Relaxed structures: Pm-3m TmMg(110) on Cmcm ScSi(010)

3 cells of TmMg(110) on 4 of ScSi(010), with [001] along [001]; the film is strained by +0.6% and −2.0% in the plane and +0.9% along its normal. The learned potential PET-MAD placed the film on the substrate, for up to three pairs of terminations. DFT then relaxed up to 6 Å on each side of the interface, with the rest of the substrate held and the rest of the film rigid, and the same atoms of each slab alone.

The interface (15 Mg, 24 Sc, 24 Si and 15 Tm atoms), relaxed in r2SCAN+rVV10:
78
Lattice="3.6629 0 0 0 15.944 0 0 0 40.32" pbc="T T F"
Sc 0.909 0.004 7.138
Sc 0.909 3.99 7.138
Sc 0.909 7.976 7.138
Sc 0.909 11.962 7.138
Si 2.741 1.996 7.59
Si 2.741 5.982 7.59
Si 2.741 9.968 7.59
Si 2.741 13.954 7.59
Si 0.91 1.994 9.18
Si 0.91 5.98 9.18
Si 0.91 9.966 9.18
Si 0.91 13.952 9.18
Sc 2.742 0 9.777
Sc 2.742 3.986 9.777
Sc 2.742 7.972 9.777
Sc 2.742 11.958 9.777
Sc 0.916 1.993 11.933
Sc 0.916 5.979 11.933
Sc 0.916 9.965 11.933
Sc 0.916 13.951 11.933
Si 2.747 0 12.512
Si 2.747 3.986 12.512
Si 2.747 7.972 12.512
Si 2.747 11.958 12.512
Si 0.916 0 14.107
Si 0.916 3.986 14.107
Si 0.916 7.972 14.107
Si 0.916 11.958 14.107
Sc 2.747 1.993 14.686
Sc 2.747 5.979 14.686
Sc 2.747 9.965 14.686
Sc 2.747 13.951 14.686
Sc 0.917 11.963 16.845
Sc 0.917 15.942 16.845
Sc 0.917 3.988 16.862
Sc 0.917 7.972 16.862
Si 2.748 1.992 17.453
Si 2.748 5.98 17.466
Si 2.748 9.968 17.453
Si 2.749 13.952 17.463
Si 0.917 1.981 19.092
Si 0.917 5.98 19.076
Si 0.917 9.98 19.093
Si 0.916 13.953 19.187
Sc 2.749 0.013 19.479
Sc 2.749 11.949 19.479
Sc 2.747 3.97 19.609
Sc 2.747 7.991 19.608
Mg 2.77 13.958 21.948
Tm 0.929 0.926 22.049
Tm 0.932 5.986 22.006
Tm 0.929 11.05 22.05
Mg 2.767 3.451 22.519
Mg 2.767 8.524 22.516
Mg 2.769 0.718 24.83
Mg 2.769 5.992 24.8
Mg 2.769 11.269 24.829
Tm 0.941 13.965 24.826
Tm 0.938 3.338 25.022
Tm 0.938 8.648 25.02
Tm 0.938 0.681 27.562
Mg 2.77 3.339 27.562
Tm 0.938 5.996 27.562
Mg 2.77 8.653 27.562
Tm 0.938 11.311 27.562
Mg 2.77 13.968 27.562
Mg 2.77 0.684 30.23
Mg 2.77 5.998 30.23
Mg 2.77 11.313 30.23
Tm 0.933 3.339 30.328
Tm 0.933 8.653 30.328
Tm 0.933 13.968 30.328
Tm 0.938 0.672 32.877
Tm 0.938 5.986 32.877
Tm 0.938 11.301 32.877
Mg 2.768 3.33 33.057
Mg 2.768 8.644 33.057
Mg 2.768 13.959 33.057

The strained slab of Pm-3m TmMg(110) alone (15 Mg and 15 Tm atoms), relaxed in r2SCAN+rVV10:
30
Lattice="3.6629 0 0 0 15.944 0 0 0 24" pbc="T T F"
Mg 2.772 3.346 6.521
Mg 2.772 8.661 6.522
Mg 2.772 13.975 6.521
Tm 0.941 0.689 6.886
Tm 0.941 6.003 6.886
Tm 0.941 11.318 6.886
Tm 0.941 3.347 9.216
Tm 0.941 8.662 9.216
Tm 0.941 13.977 9.216
Mg 2.772 0.69 9.44
Mg 2.772 6.005 9.44
Mg 2.772 11.319 9.44
Tm 0.941 0.69 12.002
Mg 2.773 3.348 12.002
Tm 0.941 6.005 12.002
Mg 2.773 8.662 12.002
Tm 0.941 11.32 12.002
Mg 2.773 13.977 12.002
Mg 2.773 0.693 14.671
Mg 2.773 6.008 14.671
Mg 2.773 11.322 14.671
Tm 0.935 3.348 14.768
Tm 0.935 8.662 14.768
Tm 0.935 13.977 14.768
Tm 0.941 0.681 17.318
Tm 0.941 5.996 17.318
Tm 0.941 11.31 17.318
Mg 2.771 3.339 17.498
Mg 2.771 8.653 17.498
Mg 2.771 13.968 17.498
